Relaxed structures: InAs0.1875Sb0.8125/InSb on InAs0.375Sb0.625(001)

Each layer is strained to the substrate's lattice, and an alloy is one quasirandom cell.

Bulk InAs0.1875Sb0.8125, strained in its (001) plane (InAs0.1875Sb0.8125), relaxed in r2SCAN+rVV10:
{"group": "C2", "cell": {"a": 12.724, "b": 12.724, "c": 13.061, "beta": 90.0}, "sites": [["As", "2a", 0, 0.2452, 0], ["As", "4c", 0.0005, 0.0024, 0.7524], ["In", "4c", 0.1153, 0.1248, 0.8754], ["In", "4c", 0.1197, 0.1199, 0.3682], ["In", "4c", 0.1199, 0.8807, 0.1315], ["In", "4c", 0.1204, 0.8813, 0.6333], ["In", "4c", 0.1206, 0.3682, 0.1163], ["In", "4c", 0.1258, 0.6256, 0.877], ["In", "4c", 0.126, 0.3742, 0.6229], ["In", "4c", 0.1266, 0.6253, 0.3752], ["Sb", "2a", 0, 0.7543, 0], ["Sb", "2b", 0, 0.2459, 0.5], ["Sb", "2b", 0, 0.7543, 0.5], ["Sb", "4c", 0.0005, 0.4978, 0.2479], ["Sb", "4c", 0.2458, 0.0002, 0.5], ["Sb", "4c", 0.2465, 0.9995, 0.9998], ["Sb", "4c", 0.2482, 0.2499, 0.7523], ["Sb", "4c", 0.2482, 0.2504, 0.2481]]}

A superlattice of the two layers (5 As, 48 In and 43 Sb atoms), relaxed in r2SCAN:
96
Lattice="8.9972 0 0 0 8.9972 0 0 0 39.7096" pbc="T T T"
In 4.512 4.467 0.83
In 8.982 4.499 0.783
In 0.098 0.003 0.862
In 4.396 0.032 0.906
Sb 6.767 0.024 2.449
As 2.226 0.031 2.46
Sb 2.227 4.476 2.45
Sb 6.769 4.468 2.508
In 2.242 6.842 3.974
In 2.162 2.165 4.077
In 6.75 6.775 4.103
In 6.857 2.211 4.2
As 0.049 2.201 5.719
Sb 4.471 2.211 5.706
Sb 0.04 6.774 5.708
Sb 4.455 6.789 5.703
In 0.022 4.397 7.233
In 0.089 0.078 7.343
In 4.485 4.499 7.315
In 4.399 0.005 7.429
As 2.224 0.015 8.949
Sb 6.762 0.014 8.951
Sb 2.232 4.487 8.956
Sb 6.771 4.484 8.953
In 2.247 2.153 10.525
In 2.236 6.849 10.508
In 6.747 2.233 10.643
In 6.759 6.764 10.623
Sb 4.456 2.208 12.25
Sb 0.04 2.208 12.252
Sb 0.04 6.794 12.251
Sb 4.458 6.79 12.254
In 0.032 4.502 13.851
In 4.468 4.486 13.874
In 0.09 0.002 13.986
In 4.401 0.017 14.004
Sb 6.763 4.472 15.509
As 2.232 0.027 15.566
Sb 6.758 0.02 15.565
Sb 2.235 4.484 15.565
In 2.245 6.85 17.092
In 2.161 2.162 17.182
In 6.746 6.731 17.165
In 6.851 2.257 17.255
As 0.025 2.233 18.793
Sb 4.487 2.234 18.793
Sb 0.018 6.76 18.796
Sb 4.476 6.764 18.801
In 8.995 0.096 20.382
In 0.029 4.398 20.351
In 4.469 4.493 20.448
In 4.505 0.007 20.484
Sb 2.223 0.02 22.105
Sb 6.778 0.021 22.109
Sb 2.222 4.476 22.111
Sb 6.774 4.477 22.055
In 6.778 6.733 23.741
In 2.247 2.246 23.805
In 6.75 2.264 23.786
In 2.222 6.749 23.759
Sb 4.504 6.745 25.408
Sb 4.504 2.252 25.464
Sb 8.992 2.253 25.471
Sb 8.994 6.745 25.462
In 0 4.501 27.143
In 4.5 4.514 27.121
In 4.502 8.982 27.117
In 8.995 8.995 27.138
Sb 2.255 4.503 28.808
Sb 6.743 4.503 28.809
Sb 2.255 8.994 28.808
Sb 6.743 8.994 28.809
In 6.746 2.25 30.483
In 2.251 2.253 30.487
In 2.25 6.746 30.491
In 6.747 6.748 30.487
Sb 4.502 2.255 32.165
Sb 8.994 2.254 32.167
Sb 4.501 6.744 32.164
Sb 8.994 6.743 32.165
In 4.495 0 33.831
In 4.514 4.5 33.849
In 0.003 8.994 33.838
In 8.981 4.503 33.856
Sb 2.254 4.505 35.507
Sb 2.254 8.991 35.512
Sb 6.743 8.991 35.505
Sb 6.743 4.505 35.563
In 6.747 2.22 37.205
In 2.249 2.255 37.171
In 2.267 6.743 37.196
In 6.73 6.778 37.229
Sb 0.015 2.228 38.857
Sb 4.482 2.227 38.863
Sb 0.016 6.772 38.864
Sb 4.482 6.769 38.926
